Relaxed crystal structures

PtSi2As4 (R-3m), relaxed in r2SCAN+rVV10:
{"group": "R-3m", "cell": {"a": 3.777, "c": 36.672}, "sites": [["Pt", "3a", 0, 0, 0], ["Si", "6c", 0, 0, 0.4295], ["As", "6c", 0, 0, 0.1244], ["As", "6c", 0, 0, 0.3652]]}

PtSi2As4 (P21/c), relaxed in r2SCAN+rVV10:
{"group": "P2_1/c", "cell": {"a": 7.69, "b": 6.036, "c": 5.985, "beta": 93.58}, "sites": [["Pt", "2a", 0, 0, 0], ["As", "4e", 0.0865, 0.6162, 0.8857], ["As", "4e", 0.3207, 0.0619, 0.9314], ["Si", "4e", 0.3577, 0.4365, 0.0356]]}

PtSi2As4 (P2/m), relaxed in r2SCAN+rVV10:
{"group": "P2/m", "cell": {"a": 7.674, "b": 3.747, "c": 11.033, "beta": 110.24}, "sites": [["Pt", "1a", 0, 0, 0], ["Pt", "1e", 0.5, 0.5, 0], ["As", "2n", 0.2223, 0.5, 0.0634], ["As", "2m", 0.6315, 0, 0.1544], ["Si", "2m", 0.963, 0, 0.2086], ["As", "2n", 0.0792, 0.5, 0.3549], ["Si", "2n", 0.3415, 0.5, 0.2892], ["As", "2m", 0.5498, 0, 0.3551]]}

PtSi2As4 (P-3), relaxed in r2SCAN+rVV10:
{"group": "P-3", "cell": {"a": 8.381, "c": 9.667}, "sites": [["Pt", "1a", 0, 0, 0], ["Pt", "3e", 0.5, 0, 0], ["As", "2d", "1/3", "2/3", 0.0555], ["As", "6g", 0.2588, 0.2429, 0.1384], ["Si", "6g", 0.4194, 0.0928, 0.2141], ["Si", "2d", "1/3", "2/3", 0.2975], ["As", "2d", "2/3", "1/3", 0.3489], ["As", "6g", 0.1871, 0.8432, 0.3488]]}

PtSi2As4 (P-1), relaxed in r2SCAN+rVV10:
{"group": "P-1", "cell": {"a": 8.46, "b": 10.896, "c": 10.146, "alpha": 92.42, "beta": 89.31, "gamma": 103.94}, "sites": [["Pt", "1a", 0, 0, 0], ["Pt", "1d", 0.5, 0, 0], ["Pt", "2i", 0.8659, 0.3377, -0.0098], ["Pt", "2i", 0.3477, 0.3448, -0.0134], ["As", "2i", 0.2896, 0.1185, 0.0518], ["Si", "2i", 0.2894, 0.1255, 0.284], ["As", "2i", 0.3352, 0.8249, 0.1391], ["As", "2i", 0.8997, 0.6963, 0.1415], ["As", "2i", 0.9075, 0.1663, 0.1331], ["Si", "2i", 0.5409, 0.7238, 0.2142], ["Si", "2i", 0.9619, 0.9072, 0.214], ["Si", "2i", 0.6455, 0.0662, 0.208], ["As", "2i", 0.714, 0.9028, 0.3395], ["As", "2i", 0.0881, 0.2403, 0.3347], ["As", "2i", 0.2047, 0.9087, 0.3374], ["As", "2i", 0.5569, 0.2114, 0.3712], ["Si", "2i", 0.2596, 0.3983, 0.2041], ["As", "2i", 0.0402, 0.4811, 0.1533], ["As", "2i", 0.6301, 0.4262, 0.0621], ["Si", "2i", 0.626, 0.4278, 0.2918], ["As", "2i", 0.4289, 0.5468, 0.3553], ["As", "2i", 0.8944, 0.5592, 0.3364]]}

PtSi2As4 (P-1), no spin, relaxed in r2SCAN+rVV10:
{"group": "P-1", "cell": {"a": 8.405, "b": 10.946, "c": 10.084, "alpha": 91.71, "beta": 92.04, "gamma": 76.11}, "sites": [["Pt", "1a", 0, 0, 0], ["Pt", "1d", 0.5, 0, 0], ["Pt", "2i", 0.1401, 0.3404, 0.0183], ["Pt", "2i", 0.6395, 0.3381, 0.0189], ["As", "2i", 0.5776, 0.7701, 0.0447], ["Si", "2i", 0.5806, 0.7725, 0.2779], ["As", "2i", 0.0904, 0.1623, 0.1411], ["As", "2i", 0.751, 0.01, 0.1319], ["As", "2i", 0.176, 0.8188, 0.1287], ["Si", "2i", 0.3613, 0.061, 0.2081], ["Si", "2i", 0.6803, 0.2198, 0.2154], ["Si", "2i", 0.9749, 0.7119, 0.1937], ["As", "2i", 0.4409, 0.2237, 0.3449], ["As", "2i", 0.3124, 0.8909, 0.3324], ["As", "2i", 0.922, 0.2347, 0.3432], ["As", "2i", 0.8021, 0.8712, 0.329], ["Si", "2i", 0.2656, 0.3968, 0.2219], ["As", "2i", 0.464, 0.5033, 0.16], ["As", "2i", 0.8582, 0.4511, 0.07], ["Si", "2i", 0.8708, 0.4566, 0.3023], ["As", "2i", 0.0888, 0.5531, 0.3578], ["As", "2i", 0.6008, 0.567, 0.365]]}

PtSi2As4 (R-3), relaxed in r2SCAN+rVV10:
{"group": "R-3", "cell": {"a": 8.381, "c": 28.774}, "sites": [["Pt", "3a", 0, 0, 0], ["Pt", "9e", 0.5, 0, 0], ["As", "6c", 0, 0, 0.3512], ["As", "18f", 0.2588, 0.2428, 0.0467], ["Si", "18f", 0.4222, 0.0954, 0.0721], ["Si", "6c", 0, 0, 0.432], ["As", "6c", 0, 0, 0.785], ["As", "18f", 0.1902, 0.8442, 0.1173]]}

PtSi2As4 (P-3), relaxed in r2SCAN+rVV10:
{"group": "P-3", "cell": {"a": 8.379, "c": 19.511}, "sites": [["Pt", "2d", "1/3", "2/3", 0.0908], ["Pt", "6g", 0.8304, 0.6682, 0.0901], ["As", "2c", 0, 0, 0.0621], ["As", "6g", 0.0796, 0.4233, 0.0208], ["As", "2d", "2/3", "1/3", 0.1168], ["Si", "2d", "2/3", "1/3", 0.2362], ["As", "6g", 0.5925, 0.9108, 0.1587], ["Si", "6g", 0.7521, 0.7596, 0.1951], ["As", "2c", 0, 0, 0.2609], ["As", "6g", 0.5228, 0.5107, 0.2627], ["Si", "2c", 0, 0, 0.5586], ["Si", "6g", 0.0808, 0.4254, 0.5161], ["As", "2d", "1/3", "2/3", 0.579], ["As", "6g", 0.856, 0.1779, 0.5847]]}

PtSi2As4 (R-3), relaxed in r2SCAN+rVV10:
{"group": "R-3", "cell": {"a": 8.38, "c": 57.838}, "sites": [["Pt", "6c", 0, 0, 0.6973], ["Pt", "18f", 0.1696, 0.3316, 0.0304], ["As", "6c", 0, 0, 0.0209], ["As", "18f", 0.9203, 0.5766, 0.007], ["As", "6c", 0, 0, 0.3726], ["Si", "6c", 0, 0, 0.4127], ["As", "18f", 0.4075, 0.0892, 0.0536], ["Si", "18f", 0.2458, 0.2381, 0.0659], ["As", "6c", 0, 0, 0.0885], ["As", "18f", 0.4753, 0.4882, 0.0886], ["Si", "6c", 0, 0, 0.5197], ["Si", "18f", 0.9174, 0.5726, 0.5054], ["As", "6c", 0, 0, 0.1936], ["As", "18f", 0.1425, 0.8211, 0.5285]]}

PtSi2As4 (C2/m), relaxed in r2SCAN+rVV10:
{"group": "C2/m", "cell": {"a": 21.703, "b": 3.745, "c": 7.661, "beta": 104.89}, "sites": [["Pt", "2a", 0, 0, 0], ["Pt", "2d", 0, 0.5, 0.5], ["As", "4i", 0.5317, 0, 0.2138], ["As", "4i", 0.0761, 0, 0.6099], ["Si", "4i", 0.1029, 0, 0.934], ["As", "4i", 0.6752, 0, 0.0289], ["Si", "4i", 0.6434, 0, 0.302], ["As", "4i", 0.1751, 0, 0.5021]]}

PtSi2As4 (R3), relaxed in r2SCAN+rVV10:
{"group": "R3", "cell": {"a": 8.387, "c": 28.666}, "sites": [["Pt", "3a", 0, 0, 0], ["Pt", "9b", 0.001, 0.49, 0.9974], ["Si", "3a", 0, 0, 0.4299], ["Si", "3a", 0, 0, 0.5648], ["Si", "9b", 0.0901, 0.416, 0.7086], ["Si", "9b", 0.0976, 0.4182, 0.9263], ["As", "3a", 0, 0, 0.2144], ["As", "3a", 0, 0, 0.3488], ["As", "3a", 0, 0, 0.6458], ["As", "3a", 0, 0, 0.7872], ["As", "9b", 0.0111, 0.7537, 0.9512], ["As", "9b", 0.0128, 0.4863, 0.2136], ["As", "9b", 0.0174, 0.7632, 0.7376], ["As", "9b", 0.1667, 0.822, 0.1147]]}

PtSi2As4 (P1), no spin, relaxed in r2SCAN+rVV10:
{"group": "P1", "cell": {"a": 8.386, "b": 8.389, "c": 9.721, "alpha": 89.93, "beta": 90.1, "gamma": 120.08}, "sites": [["Pt", "1a", 0, 0, 0], ["Pt", "1a", 0.5035, -0.0171, -0.0027], ["Pt", "1a", 0.0007, 0.4876, -0.0075], ["Pt", "1a", 0.4971, 0.4806, 0.0028], ["As", "1a", 0.332, 0.6505, 0.0525], ["As", "1a", 0.665, 0.3171, 0.9429], ["Si", "1a", 0.3326, 0.6514, 0.2929], ["Si", "1a", 0.6647, 0.3178, 0.7032], ["Si", "1a", 0.2506, 0.2356, 0.1297], ["Si", "1a", 0.7514, -0.0078, 0.1266], ["As", "1a", 0.984, 0.7328, 0.1348], ["As", "1a", 0.4069, 0.0817, 0.2134], ["As", "1a", 0.9003, 0.2994, 0.2115], ["Si", "1a", 0.6726, 0.5702, 0.2082], ["As", "1a", 0.7425, 0.7438, 0.8619], ["As", "1a", 0.2407, 0.9728, 0.8595], ["Si", "1a", 0.0006, 0.2412, 0.8675], ["Si", "1a", 0.5823, 0.8928, 0.7886], ["Si", "1a", 0.0897, 0.6613, 0.7859], ["As", "1a", 0.3086, 0.3954, 0.783], ["As", "1a", 0.6639, 0.3254, 0.3494], ["As", "1a", 0.3311, 0.6588, 0.6511], ["As", "1a", 0.1787, 0.8201, 0.3494], ["As", "1a", 0.1616, 0.3288, 0.3446], ["As", "1a", 0.6558, 0.8018, 0.3375], ["As", "1a", 0.8107, 0.1424, 0.6571], ["As", "1a", 0.8403, 0.6404, 0.6516], ["As", "1a", 0.3422, 0.1677, 0.646]]}
